Relaxed point defects in Mn3Co4Ga (I4/mmm)

Each is one defect in a periodic cell, named by the atoms that it adds and removes. Nearby atoms may have rearranged, and its site needn't be the most stable one. Unless it was free, the lattice is the bulk crystal's, which may come from another functional.

One Co vacancy (Co35Ga9Mn27, net moment 112.9 μB), relaxed in r2SCAN:
71
Lattice="-6.0045 -6.0045 -5.708 -6.0045 6.0045 -5.708 6.0045 6.0045 -5.708" pbc="T T T"
Mn -4.006 4.007 -14.285
Co -8.005 2.001 -12.88
Co -4.003 2.001 -12.88
Co -6.004 4.007 -12.888
Co -2.005 3.99 -12.861
Co -4.008 6.011 -12.884
Co -2.001 8.006 -12.887
Ga -6.004 2.001 -11.419
Ga -2 2.001 -11.403
Mn -7.985 4.004 -11.424
Mn -4.024 4.004 -11.424
Ga -6.004 6.001 -11.404
Ga -2.008 6.022 -11.423
Mn 0 8.006 -11.413
Ga -2.008 9.99 -11.423
Co -9.972 -0.01 -9.98
Co -2.037 -0.01 -9.98
Co -8.014 2.001 -9.955
Co -3.995 2.001 -9.955
Co -2.037 4.013 -9.98
Co 0 5.995 -9.95
Co 0 10.017 -9.95
Co -6.004 0.004 -9.944
Co -6.004 3.999 -9.944
Co -4.001 6.003 -9.944
Co -1.997 8.006 -9.946
Mn -6.004 -1.997 -8.575
Mn -1.999 -1.997 -8.577
Mn 0 0.03 -8.552
Mn -6.004 2.001 -8.58
Mn -1.958 2.001 -8.592
Mn 1.958 2.001 -8.592
Mn 0 3.973 -8.552
Mn -6.004 6 -8.575
Mn -1.999 6 -8.577
Mn 1.999 6 -8.577
Mn -8.01 0.002 -8.544
Mn -3.999 0.002 -8.544
Mn -3.999 4.001 -8.544
Mn -4 8.006 -8.546
Mn 0 8.006 -8.546
Co -6.004 -4.003 -7.175
Co -3.999 -2.015 -7.153
Co -6.004 0.009 -7.172
Co -1.996 0.007 -7.176
Co -4.004 2.001 -7.179
Co -6.004 3.994 -7.172
Co -1.996 3.996 -7.176
Co 1.996 3.996 -7.176
Co -3.999 6.018 -7.153
Co 0 6.001 -7.18
Co 3.999 6.018 -7.153
Co 0 2.001 -7.134
Ga -4.004 -4.003 -5.695
Mn -6.004 -1.971 -5.718
Ga -3.997 0.018 -5.715
Mn -2.002 2.001 -5.699
Mn 2.002 2.001 -5.699
Ga -3.997 3.985 -5.715
Ga 0 4.007 -5.696
Mn -6.004 5.974 -5.718
Mn -1.98 6.003 -5.716
Mn 1.98 6.003 -5.716
Co -3.968 -1.991 -4.272
Co -2.004 -0.001 -4.236
Co -4.007 2.001 -4.238
Co 0 2.001 -4.233
Co -2.004 4.004 -4.236
Co 2.004 4.004 -4.236
Mn -2.005 -2.003 -2.836
Mn -2.004 2.001 -2.838

One Ga vacancy (Co36Ga8Mn27, net moment 116.5 μB), relaxed in r2SCAN:
71
Lattice="-6.0045 -6.0045 -5.708 -6.0045 6.0045 -5.708 6.0045 6.0045 -5.708" pbc="T T T"
Mn -4.007 4.013 -14.287
Co -8.003 2.003 -12.892
Co -4.006 2.003 -12.892
Co -1.996 4.006 -12.894
Co -2.006 8.014 -12.887
Co -6.005 4.054 -12.841
Co -4.041 5.982 -12.818
Mn -8.012 0.026 -11.407
Mn -3.997 0.026 -11.407
Ga -6.005 2.006 -11.418
Ga -2.002 2.003 -11.432
Mn -3.97 3.973 -11.414
Ga -1.988 6.004 -11.419
Mn -3.984 8.011 -11.433
Ga -1.985 10.021 -11.411
Co -6.005 0.012 -9.953
Co -0.001 2.014 -9.994
Co -1.99 4.002 -9.95
Co -6.005 4.068 -10.007
Co -4.044 6.004 -10.002
Co -0.001 6.014 -9.95
Co -1.996 8.013 -9.96
Co -10.016 0.012 -9.946
Co -1.994 0.012 -9.946
Co -8.014 2.007 -9.946
Co -3.996 2.007 -9.946
Co -0.001 10.019 -9.943
Mn -6.005 -1.99 -8.585
Mn -1.999 -1.992 -8.579
Mn -6.005 2.018 -8.589
Mn -1.963 2 -8.558
Mn 1.962 2 -8.558
Mn -4.001 4.008 -8.558
Mn -2.005 6.01 -8.591
Mn 2.004 6.01 -8.591
Mn -8.016 0.006 -8.546
Mn -3.993 0.006 -8.546
Mn -0.001 0.076 -8.523
Mn -0.001 3.97 -8.543
Mn -0.001 8.019 -8.548
Co -6.005 -3.995 -7.193
Co -4.009 -1.999 -7.186
Co -6.005 0.014 -7.185
Co -3.999 2.01 -7.179
Co -6.005 4.003 -7.185
Co -2.01 4.052 -7.152
Co 2.009 4.052 -7.152
Co -4.001 6.007 -7.187
Co -0.001 5.995 -7.171
Co 4 6.007 -7.187
Co -1.964 -0.023 -7.11
Co -0.001 0.017 -5.751
Ga -4.003 -4.001 -5.724
Mn -6.005 -1.991 -5.723
Mn -2.035 -2.032 -5.706
Ga -4.017 -0.001 -5.711
Mn -6.005 2.011 -5.713
Mn -2.021 2.007 -5.725
Ga -4.021 4.017 -5.703
Ga -0.001 4.009 -5.725
Co -1.962 0 -4.294
Co -4.009 2.008 -4.252
Co -0.001 1.981 -4.304
Co -1.988 4.01 -4.266
Co 1.987 4.01 -4.266
Co -4.016 -2.003 -4.242
Mn -2.004 -1.996 -2.85
Mn -0.001 0.005 -2.861
Mn -2.001 2.003 -2.856
Mn 2 2.003 -2.856
Mn -0.001 0.005 -0.011
